Relaxed structures from a DFT study of these cases:
- Os (P63/mmc)
- pseudomorphic Os on Nb(100)

They can include metastable forms and reference structures, such as a clean host or a free molecule. Learned potentials proposed many of the starting structures, and made any amorphous part.

Whole layers (Nb10Os), relaxed in r2SCAN+rVV10 with the first 2 atoms held:
11
Lattice="3.2937 0 0 0 3.2937 0 0 0 36.8" pbc="T T F"
Nb 0 0 2
Nb 1.647 1.647 3.647
Nb 0 0 5.243
Nb 1.648 1.648 6.951
Nb 0.003 0.003 8.579
Nb 1.651 1.651 10.211
Nb 0.005 0.005 11.889
Nb 1.652 1.652 13.527
Nb 0.006 0.006 15.087
Nb 1.652 1.652 16.889
Os 0.005 0.005 18.082

Whole layers (Nb10Os), relaxed in PBEsol with the first 2 atoms held:
11
Lattice="3.2714 0 0 0 3.2714 0 0 0 36.5509" pbc="T T F"
Nb 0 0 1.986
Nb 1.636 1.636 3.622
Nb 0.002 0.002 5.207
Nb 1.641 1.641 6.904
Nb 0.008 0.008 8.52
Nb 1.646 1.646 10.144
Nb 0.012 0.012 11.809
Nb 1.649 1.649 13.436
Nb 0.015 0.015 14.998
Nb 1.652 1.652 16.779
Os 0.016 0.016 17.977

Whole layers (Nb10Os), relaxed in rev-vdW-DF2 with the first 2 atoms held:
11
Lattice="3.2925 0 0 0 3.2925 0 0 0 36.7867" pbc="T T F"
Nb 0 0 1.999
Nb 1.646 1.646 3.646
Nb 0 0 5.244
Nb 1.646 1.646 6.948
Nb 3.291 3.291 8.576
Nb 1.643 1.643 10.211
Nb 3.288 3.288 11.885
Nb 1.641 1.641 13.523
Nb 3.287 3.287 15.093
Nb 1.641 1.641 16.886
Os 3.287 3.287 18.091

Whole layers (Nb10Os), relaxed in RPBE with the first 2 atoms held:
11
Lattice="3.3291 0 0 0 3.3291 0 0 0 37.1956" pbc="T T F"
Nb 0 0 2.022
Nb 1.665 1.665 3.686
Nb 3.329 3.329 5.299
Nb 1.664 1.664 7.022
Nb 3.327 3.327 8.668
Nb 1.662 1.662 10.319
Nb 3.326 3.326 12.012
Nb 1.661 1.661 13.669
Nb 3.325 3.325 15.246
Nb 1.66 1.66 17.062
Os 3.325 3.325 18.264

Whole layers (Nb10Os2), relaxed in r2SCAN+rVV10 with the first 2 atoms held:
12
Lattice="3.2937 0 0 0 3.2937 0 0 0 36.8" pbc="T T F"
Nb 0 0 2
Nb 1.647 1.647 3.647
Nb 0.002 0.002 5.243
Nb 1.656 1.656 6.949
Nb 0.018 0.018 8.579
Nb 1.671 1.671 10.211
Nb 0.028 0.028 11.877
Nb 1.677 1.677 13.521
Nb 0.032 0.032 15.125
Nb 1.679 1.679 16.808
Os 0.032 0.032 18.409
Os 1.678 1.678 19.389

Whole layers (Nb10Os2), relaxed in PBEsol with the first 2 atoms held:
12
Lattice="3.2714 0 0 0 3.2714 0 0 0 36.5509" pbc="T T F"
Nb 0 0 1.986
Nb 1.636 1.636 3.622
Nb 0.001 0.001 5.209
Nb 1.637 1.637 6.902
Nb 0 0 8.521
Nb 1.635 1.635 10.146
Nb 3.27 3.27 11.801
Nb 1.634 1.634 13.436
Nb 3.269 3.269 15.036
Nb 1.634 1.634 16.703
Os 3.27 3.27 18.298
Os 1.634 1.634 19.299

Whole layers (Nb10Os2), relaxed in rev-vdW-DF2 with the first 2 atoms held:
12
Lattice="3.2925 0 0 0 3.2925 0 0 0 36.7867" pbc="T T F"
Nb 0 0 1.999
Nb 1.646 1.646 3.646
Nb 3.292 3.292 5.244
Nb 1.641 1.641 6.946
Nb 3.281 3.281 8.575
Nb 1.629 1.629 10.212
Nb 3.271 3.271 11.874
Nb 1.623 1.623 13.519
Nb 3.27 3.27 15.131
Nb 1.626 1.626 16.804
Os 3.274 3.274 18.411
Os 1.628 1.628 19.417

Whole layers (Nb10Os2), relaxed in RPBE with the first 2 atoms held:
12
Lattice="3.3291 0 0 0 3.3291 0 0 0 37.1956" pbc="T T F"
Nb 0 0 2.022
Nb 1.665 1.665 3.686
Nb 0.001 0.001 5.301
Nb 1.665 1.665 7.023
Nb 3.327 3.327 8.67
Nb 1.659 1.659 10.322
Nb 3.318 3.318 12.006
Nb 1.649 1.649 13.668
Nb 3.31 3.31 15.29
Nb 1.643 1.643 16.988
Os 3.306 3.306 18.605
Os 1.641 1.641 19.597

Whole layers (Nb10Os3, net moment 1.4 μB), relaxed in r2SCAN+rVV10 with the first 2 atoms held:
13
Lattice="3.2937 0 0 0 3.2937 0 0 0 36.8" pbc="T T F"
Nb 0 0 2
Nb 1.647 1.647 3.647
Nb 0 0 5.243
Nb 1.647 1.647 6.951
Nb 0.001 0.001 8.578
Nb 1.648 1.648 10.216
Nb 0.002 0.002 11.886
Nb 1.649 1.649 13.53
Nb 0.002 0.002 15.139
Nb 1.649 1.649 16.867
Os 0.002 0.002 18.31
Os 1.649 1.649 19.865
Os 0.002 0.002 20.902

Whole layers (Nb10Os3), relaxed in PBEsol with the first 2 atoms held:
13
Lattice="3.2714 0 0 0 3.2714 0 0 0 36.5509" pbc="T T F"
Nb 0 0 1.986
Nb 1.636 1.636 3.622
Nb 0 0 5.207
Nb 1.637 1.637 6.902
Nb 0.003 0.003 8.517
Nb 1.639 1.639 10.145
Nb 0.002 0.002 11.801
Nb 1.637 1.637 13.436
Nb 0 0 15.039
Nb 1.636 1.636 16.751
Os 0.001 0.001 18.182
Os 1.637 1.637 19.785
Os 0.001 0.001 20.793

Whole layers (Nb10Os3), relaxed in rev-vdW-DF2 with the first 2 atoms held:
13
Lattice="3.2925 0 0 0 3.2925 0 0 0 36.7867" pbc="T T F"
Nb 0 0 1.999
Nb 1.646 1.646 3.646
Nb 0 0 5.244
Nb 1.646 1.646 6.948
Nb 0 0 8.575
Nb 1.646 1.646 10.215
Nb 0 0 11.881
Nb 1.647 1.647 13.526
Nb 0 0 15.137
Nb 1.646 1.646 16.864
Os 0.002 0.002 18.289
Os 1.644 1.644 19.926
Os 3.291 3.291 20.932

Whole layers (Nb10Os3, net moment 0.5 μB), relaxed in RPBE with the first 2 atoms held:
13
Lattice="3.3291 0 0 0 3.3291 0 0 0 37.1956" pbc="T T F"
Nb 0 0 2.022
Nb 1.665 1.665 3.686
Nb 0 0 5.299
Nb 1.664 1.664 7.022
Nb 0 0 8.665
Nb 1.664 1.664 10.321
Nb 3.329 3.329 12.007
Nb 1.664 1.664 13.668
Nb 3.328 3.328 15.294
Nb 1.664 1.664 17.042
Os 3.328 3.328 18.477
Os 1.663 1.663 20.117
Os 3.328 3.328 21.117

Whole layers (Nb10Os, net moment 0.9 μB), relaxed in r2SCAN+rVV10 with the first 2 atoms held:
11
Lattice="3.2937 0 0 0 3.2937 0 0 0 36.8" pbc="T T F"
Nb 0 0 2
Nb 1.647 1.647 3.647
Nb 0 0 5.241
Nb 1.647 1.647 6.954
Nb 0.001 0.001 8.572
Nb 1.648 1.648 10.209
Nb 0.001 0.001 11.891
Nb 1.648 1.648 13.484
Nb 0.002 0.002 15.098
Os 1.649 1.649 16.74
Nb 0.001 0.001 18.058

Whole layers (Nb10Os), relaxed in PBEsol with the first 2 atoms held:
11
Lattice="3.2714 0 0 0 3.2714 0 0 0 36.5509" pbc="T T F"
Nb 0 0 1.986
Nb 1.636 1.636 3.622
Nb 0 0 5.205
Nb 1.636 1.636 6.906
Nb 0 0 8.514
Nb 1.636 1.636 10.142
Nb 0.001 0.001 11.812
Nb 1.637 1.637 13.395
Nb 0.001 0.001 15.008
Os 1.637 1.637 16.631
Nb 0.001 0.001 17.951

Whole layers (Nb10Os), relaxed in rev-vdW-DF2 with the first 2 atoms held:
11
Lattice="3.2925 0 0 0 3.2925 0 0 0 36.7867" pbc="T T F"
Nb 0 0 1.999
Nb 1.646 1.646 3.646
Nb 0 0 5.242
Nb 1.646 1.646 6.95
Nb 0 0 8.57
Nb 1.646 1.646 10.208
Nb 0 0 11.888
Nb 1.646 1.646 13.482
Nb 0 0 15.102
Os 1.647 1.647 16.742
Nb 0 0 18.064

Whole layers (Nb10Os), relaxed in RPBE with the first 2 atoms held:
11
Lattice="3.3291 0 0 0 3.3291 0 0 0 37.1956" pbc="T T F"
Nb 0 0 2.022
Nb 1.665 1.665 3.686
Nb 0 0 5.297
Nb 1.665 1.665 7.025
Nb 0 0 8.661
Nb 1.665 1.665 10.316
Nb 0 0 12.015
Nb 1.665 1.665 13.624
Nb 0 0 15.255
Os 1.665 1.665 16.914
Nb 0 0 18.222
